Relaxed structures: Pna21 ZnSiN2(010) on R-3 SbI3(10-11)

4 cells of ZnSiN2(010) on 2 of SbI3(10-11), with [101] along [1-210]; the film is strained by +3.7% and −1.2% in the plane and −0.5% along its normal. The learned potential PET-MAD placed the film on the substrate, for up to three pairs of terminations. DFT then relaxed up to 6 Å on each side of the interface, with the rest of the substrate held and the rest of the film rigid, and the same atoms of each slab alone.

The interface (I36N96Sb12Si48Zn48), relaxed in r2SCAN+rVV10:
240
Lattice="7.4315 0 0 0 14.4773 0 0 0 51.2" pbc="T T F"
I 1.231 0.634 6.782
I 4.947 7.873 6.782
I 5.016 1.2 8.85
I 1.3 8.438 8.85
Sb 3.906 7 9.174
Sb 0.19 14.238 9.174
I 6.288 5.059 9.875
I 2.572 12.298 9.875
I 1.198 1.8 10.796
I 4.914 9.038 10.796
Sb 0.161 7.197 11.442
Sb 3.877 14.436 11.442
I 2.444 5.616 11.981
I 6.16 12.854 11.981
I 4.919 2.458 12.957
I 1.203 9.697 12.957
I 6.228 6.297 13.965
I 2.512 13.535 13.965
I 1.276 3.093 15.003
I 4.992 10.332 15.003
Sb 3.716 1.423 15.501
Sb 0 8.662 15.501
I 2.479 6.952 16.076
I 6.195 14.19 16.076
I 4.952 3.711 16.994
I 1.237 10.95 16.994
Sb 0 2.001 17.568
Sb 3.716 9.24 17.568
I 2.44 0.331 18.066
I 6.156 7.569 18.066
I 1.203 4.366 19.104
I 4.919 11.604 19.104
I 6.427 0.773 20.033
I 2.7 8.146 20.159
I 3.005 1.742 21.397
I 5.29 4.942 21.643
Sb 0.083 3.146 21.679
I 6.66 8.907 21.702
Sb 4.026 10.469 21.691
I 1.679 12.121 21.866
I 6.374 1.315 23.8
Sb 3.794 2.842 23.833
I 1.384 4.77 23.826
I 5.12 11.952 24.169
I 2.496 8.48 24.643
Sb 7.368 9.72 24.766
I 2.659 0.526 24.897
I 5.789 7.305 25.021
N 7.355 9.368 26.919
N 7.389 2.173 27.02
N 3.698 5.737 26.97
N 3.664 12.969 27.057
Zn 1.33 0.817 27.164
Zn 1.43 8.005 27.165
Zn 5.005 11.624 27.191
Zn 5.044 4.409 27.293
Si 5.841 8.659 27.308
N 4.524 2.494 27.373
N 0.837 6.115 27.398
N 4.535 9.703 27.397
N 0.791 13.331 27.379
Si 5.935 1.583 27.483
Si 2.222 5.178 27.456
Si 2.192 12.424 27.513
N 5.891 0.231 28.531
N 2.197 3.854 28.532
N 5.947 7.485 28.544
N 2.158 11.055 28.535
Zn 0.241 10.443 28.65
Si 3.401 2.561 28.694
Zn 0.287 3.204 28.675
Si 7.145 6.19 28.707
Zn 4.01 6.818 28.662
Si 3.408 9.798 28.695
Si 7.107 13.423 28.686
Zn 3.98 14.077 28.667
N 6.255 11.914 28.848
N 2.545 1.07 28.865
N 6.285 4.694 28.879
N 2.553 8.294 28.856
N 4.404 2.884 30.115
N 0.693 6.497 30.134
N 4.388 10.118 30.123
N 0.675 13.736 30.115
Si 1.527 0.78 30.263
Zn 5.834 1.361 30.299
Si 5.253 4.403 30.277
Zn 2.122 4.982 30.301
Si 1.532 8.021 30.267
Zn 5.827 8.611 30.278
Si 5.238 11.638 30.261
Zn 2.11 12.219 30.302
N 0.328 2.073 30.428
N 4.05 5.699 30.418
N 0.327 9.316 30.403
N 4.039 12.928 30.424
N 2.59 0.663 31.648
N 2.595 7.909 31.647
N 6.305 11.521 31.642
N 6.312 4.287 31.656
Zn 3.334 2.559 31.827
Si 0.208 3.119 31.807
Zn 7.047 6.19 31.835
Si 3.923 6.744 31.805
Zn 3.332 9.809 31.833
Si 0.201 10.358 31.799
Zn 7.047 13.421 31.828
Si 3.919 13.977 31.803
N 5.465 0.305 31.979
N 1.754 3.924 31.979
N 5.468 7.55 31.975
N 1.747 11.162 31.979
N 7.325 2.119 33.205
N 3.609 5.738 33.205
N 7.325 9.357 33.205
N 3.609 12.977 33.205
Zn 1.476 0.753 33.36
Si 5.78 1.313 33.374
Zn 5.191 4.372 33.36
Si 2.064 4.933 33.374
Zn 1.476 7.991 33.36
Si 5.78 8.552 33.374
Zn 5.191 11.611 33.36
Si 2.064 12.171 33.374
N 4.45 2.477 33.537
N 0.734 6.096 33.537
N 4.45 9.716 33.537
N 0.734 13.335 33.537
N 5.903 0.262 34.757
N 2.187 3.882 34.757
N 5.903 7.501 34.757
N 2.187 11.12 34.757
Si 3.387 2.587 34.918
Zn 0.251 3.163 34.927
Si 7.103 6.207 34.918
Zn 3.967 6.783 34.927
Si 3.387 9.826 34.918
Zn 0.251 10.402 34.927
Si 7.103 13.445 34.918
Zn 3.967 14.021 34.927
N 2.546 1.068 35.081
N 6.262 4.688 35.081
N 2.546 8.307 35.081
N 6.262 11.926 35.081
N 4.405 2.877 36.316
N 0.689 6.496 36.316
N 4.405 10.115 36.316
N 0.689 13.735 36.316
Si 1.529 0.777 36.479
Zn 5.826 1.352 36.469
Si 5.244 4.396 36.479
Zn 2.11 4.971 36.469
Si 1.529 8.016 36.479
Zn 5.826 8.591 36.469
Si 5.244 11.635 36.479
Zn 2.11 12.21 36.469
N 0.329 2.073 36.638
N 4.045 5.692 36.638
N 0.329 9.311 36.638
N 4.045 12.931 36.638
N 2.593 0.667 37.86
N 6.309 4.287 37.86
N 2.593 7.906 37.86
N 6.309 11.525 37.86
Zn 3.333 2.563 38.035
Si 0.207 3.122 38.021
Zn 7.049 6.182 38.035
Si 3.923 6.741 38.021
Zn 3.333 9.801 38.035
Si 0.207 10.36 38.021
Zn 7.049 13.421 38.035
Si 3.923 13.98 38.021
N 5.467 0.309 38.191
N 1.752 3.929 38.191
N 5.467 7.548 38.191
N 1.752 11.167 38.191
N 7.325 2.119 39.418
N 3.609 5.738 39.418
N 7.325 9.357 39.418
N 3.609 12.977 39.418
Zn 1.474 0.755 39.561
Si 5.779 1.313 39.591
Zn 5.189 4.374 39.561
Si 2.064 4.933 39.591
Zn 1.474 7.993 39.561
Si 5.779 8.552 39.591
Zn 5.189 11.613 39.561
Si 2.064 12.171 39.591
N 4.448 2.478 39.742
N 0.732 6.097 39.742
N 4.448 9.716 39.742
N 0.732 13.336 39.742
N 5.901 0.272 40.978
N 2.185 3.891 40.978
N 5.901 7.511 40.978
N 2.185 11.13 40.978
Si 3.387 2.595 41.122
Zn 0.261 3.175 41.096
Si 7.103 6.215 41.122
Zn 3.977 6.794 41.096
Si 3.387 9.834 41.122
Zn 0.261 10.413 41.096
Si 7.103 13.453 41.122
Zn 3.977 14.033 41.096
N 2.54 1.071 41.269
N 6.256 4.69 41.269
N 2.54 8.31 41.269
N 6.256 11.929 41.269
N 4.408 2.875 42.529
N 0.692 6.495 42.529
N 4.408 10.114 42.529
N 0.692 13.733 42.529
Si 1.544 0.754 42.693
Si 5.26 4.374 42.693
Si 1.544 7.993 42.693
Si 5.26 11.612 42.693
Zn 5.854 1.398 42.761
Zn 2.138 5.018 42.761
Zn 5.854 8.637 42.761
Zn 2.138 12.256 42.761
N 0.331 2.042 42.863
N 4.047 5.661 42.863
N 0.331 9.28 42.863
N 4.047 12.9 42.863
Si 0.359 3.386 43.918
Si 4.074 7.005 43.918
Si 0.359 10.625 43.918
Si 4.074 14.244 43.918
N 2.667 0.671 44.006
N 6.383 4.291 44.006
N 2.667 7.91 44.006
N 6.383 11.529 44.006
Zn 3.128 2.593 44.128
Zn 6.844 6.212 44.128
Zn 3.128 9.831 44.128
Zn 6.844 13.451 44.128
N 5.535 0.323 44.429
N 1.819 3.942 44.429
N 5.535 7.561 44.429
N 1.819 11.181 44.429
